Relaxed structures: Pnma PtGe(011) on Pbcn MgTe2O5(010)

1 cell of PtGe(011) on 1 of MgTe2O5(010), with [100] along [001]; the film is strained by +3.2% and +1.2% in the plane and −2.2% along its normal. The learned potential PET-MAD placed the film on the substrate, for up to three pairs of terminations. DFT then relaxed up to 6 Å on each side of the interface, with the rest of the substrate held and the rest of the film rigid, and the same atoms of each slab alone.

The interface (16 Ge, 8 Mg, 40 O, 16 Pt and 16 Te atoms), relaxed in r2SCAN+rVV10:
96
Lattice="5.9394 0 0 0 7.2171 0 0 0 46.08" pbc="T T F"
O 0.073 1.145 6.585
O 1.482 3.613 6.636
O 2.891 6.09 6.59
Mg 4.453 0.007 6.941
Te 0.037 2.694 7.603
Te 2.926 4.534 7.596
O 3.909 1.411 8.21
O 4.997 5.818 8.205
O 1.053 2.221 9.136
O 1.913 4.995 9.136
Te 0.027 6.255 9.748
Te 2.944 0.961 9.751
O 4.457 0.005 10.677
O 3.236 2.546 10.689
Mg 1.484 3.606 10.743
O 5.671 4.669 10.685
O 1.485 0 12.029
Mg 4.455 3.609 11.976
O 0.295 2.534 12.076
O 2.674 4.683 12.076
Te 0.035 0.96 13.018
Te 2.935 6.257 13.018
O 4.059 2.232 13.544
O 4.85 4.985 13.544
O 1.09 1.376 14.506
O 1.88 5.841 14.506
Te 3.004 2.648 15.031
Te 5.905 4.569 15.031
O 3.265 1.075 15.973
O 4.455 3.609 16.02
O 5.644 6.142 15.973
Mg 1.485 0 16.073
Mg 4.455 0 17.269
O 1.485 3.609 17.322
O 0.295 1.075 17.369
O 2.674 6.142 17.369
Te 0.035 2.648 18.312
Te 2.935 4.569 18.312
O 4.059 1.376 18.837
O 4.85 5.841 18.837
O 1.09 2.232 19.799
O 1.88 4.985 19.799
Te 3.004 0.96 20.324
Te 5.905 6.257 20.324
O 4.455 0 21.314
O 3.265 2.534 21.267
O 5.644 4.683 21.267
Mg 1.485 3.609 21.367
Mg 4.46 3.645 22.568
O 0.301 2.546 22.706
O 2.677 4.686 22.684
O 1.423 7.183 22.679
Te 5.86 0.961 23.61
Te 2.893 6.264 23.636
O 4.03 2.316 24.119
O 4.964 5.079 24.124
O 0.898 1.3 25.166
O 1.924 5.769 25.171
Te 2.955 2.641 25.647
Te 5.892 4.429 25.608
O 3.284 1.025 26.471
O 4.325 3.724 26.518
Mg 1.575 7.2 26.575
O 5.748 6.021 26.701
Ge 0.419 2.428 28.365
Ge 5.554 5.944 28.602
Pt 1.459 0.22 29.433
Pt 4.539 0.928 29.351
Pt 1.509 4.498 29.392
Pt 4.54 3.849 29.619
Ge 2.607 2.343 30.218
Ge 3.316 5.999 30.241
Ge 5.639 0.596 31.524
Ge 0.348 4.151 31.54
Pt 4.452 2.676 32.348
Pt 1.498 6.28 32.315
Pt 4.429 5.68 32.523
Pt 1.565 2.06 32.567
Ge 3.386 0.572 33.455
Ge 2.612 4.186 33.461
Ge 5.583 2.471 34.528
Ge 0.413 6.084 34.536
Pt 1.479 0.993 35.42
Pt 4.515 4.591 35.41
Pt 4.5 0.372 35.649
Pt 1.496 3.99 35.66
Ge 3.329 2.481 36.494
Ge 2.667 6.093 36.496
Ge 0.394 0.648 37.721
Ge 5.606 4.258 37.717
Pt 1.583 2.789 38.418
Pt 4.41 6.397 38.409
Pt 4.467 2.11 38.636
Pt 1.527 5.718 38.64
Ge 2.576 0.658 39.514
Ge 3.422 4.266 39.51

The slab of Pbcn MgTe2O5(010) alone (8 Mg, 40 O and 16 Te atoms), relaxed in r2SCAN+rVV10:
64
Lattice="5.9394 0 0 0 7.2171 0 0 0 33.6" pbc="T T F"
O 0.073 1.145 6.711
O 2.891 6.09 6.715
O 1.482 3.613 6.762
Mg 4.453 0.007 7.066
Te 0.037 2.694 7.728
Te 2.926 4.534 7.721
O 3.909 1.411 8.335
O 4.997 5.818 8.331
O 1.053 2.221 9.261
O 1.913 4.995 9.261
Te 2.944 0.961 9.877
Te 0.027 6.255 9.874
O 4.457 0.005 10.803
O 3.236 2.546 10.814
O 5.671 4.669 10.81
Mg 1.484 3.606 10.868
Mg 4.455 3.609 12.101
O 1.485 0 12.154
O 0.295 2.534 12.201
O 2.674 4.683 12.201
Te 0.035 0.96 13.144
Te 2.935 6.257 13.144
O 4.059 2.232 13.669
O 4.85 4.985 13.669
O 1.09 1.376 14.631
O 1.88 5.841 14.631
Te 3.004 2.648 15.156
Te 5.905 4.569 15.156
O 3.265 1.075 16.099
O 4.455 3.609 16.146
O 5.644 6.142 16.099
Mg 1.485 0 16.199
Mg 4.455 0 17.395
O 1.485 3.609 17.448
O 0.295 1.075 17.494
O 2.674 6.142 17.494
Te 0.035 2.648 18.437
Te 2.935 4.569 18.437
O 4.059 1.376 18.962
O 4.85 5.841 18.962
O 1.09 2.232 19.924
O 1.88 4.985 19.924
Te 3.004 0.96 20.449
Te 5.905 6.257 20.449
O 4.455 0 21.439
O 3.265 2.534 21.392
O 5.644 4.683 21.392
Mg 1.485 3.609 21.492
Mg 4.456 3.606 22.732
O 1.493 0.002 22.786
O 0.269 2.538 22.782
O 2.704 4.675 22.786
Te 5.926 0.958 23.712
Te 2.993 6.258 23.711
O 4.03 2.215 24.351
O 4.892 4.991 24.351
O 0.945 1.408 25.246
O 2.033 5.814 25.246
Te 3.03 2.686 25.884
Te 5.895 4.529 25.882
Mg 1.488 0.002 26.527
O 4.465 3.604 26.841
O 3.059 1.135 26.881
O 5.859 6.081 26.878

The strained slab of Pnma PtGe(011) alone (16 Ge and 16 Pt atoms), relaxed in r2SCAN+rVV10:
32
Lattice="5.9394 0 0 0 7.2171 0 0 0 25.6" pbc="T T F"
Ge 0.34 2.42 7.188
Ge 5.562 6.027 7.189
Pt 4.488 0.944 8.213
Pt 1.415 4.552 8.215
Pt 1.4 0.25 8.387
Pt 4.503 3.858 8.385
Ge 2.569 2.392 9.009
Ge 3.333 6.001 9.006
Ge 5.623 0.567 10.33
Ge 0.28 4.176 10.331
Pt 4.431 2.655 11.136
Pt 1.468 6.267 11.144
Pt 1.525 2.073 11.366
Pt 4.376 5.677 11.357
Ge 3.338 0.572 12.259
Ge 2.564 4.187 12.265
Ge 5.535 2.472 13.332
Ge 0.365 6.084 13.341
Pt 1.431 0.993 14.225
Pt 4.467 4.592 14.215
Pt 4.452 0.372 14.454
Pt 1.448 3.99 14.464
Ge 3.281 2.482 15.299
Ge 2.619 6.094 15.3
Ge 0.346 0.649 16.525
Ge 5.558 4.259 16.522
Pt 1.535 2.79 17.223
Pt 4.362 6.398 17.213
Pt 4.419 2.11 17.441
Pt 1.479 5.719 17.444
Ge 2.528 0.659 18.319
Ge 3.374 4.267 18.315
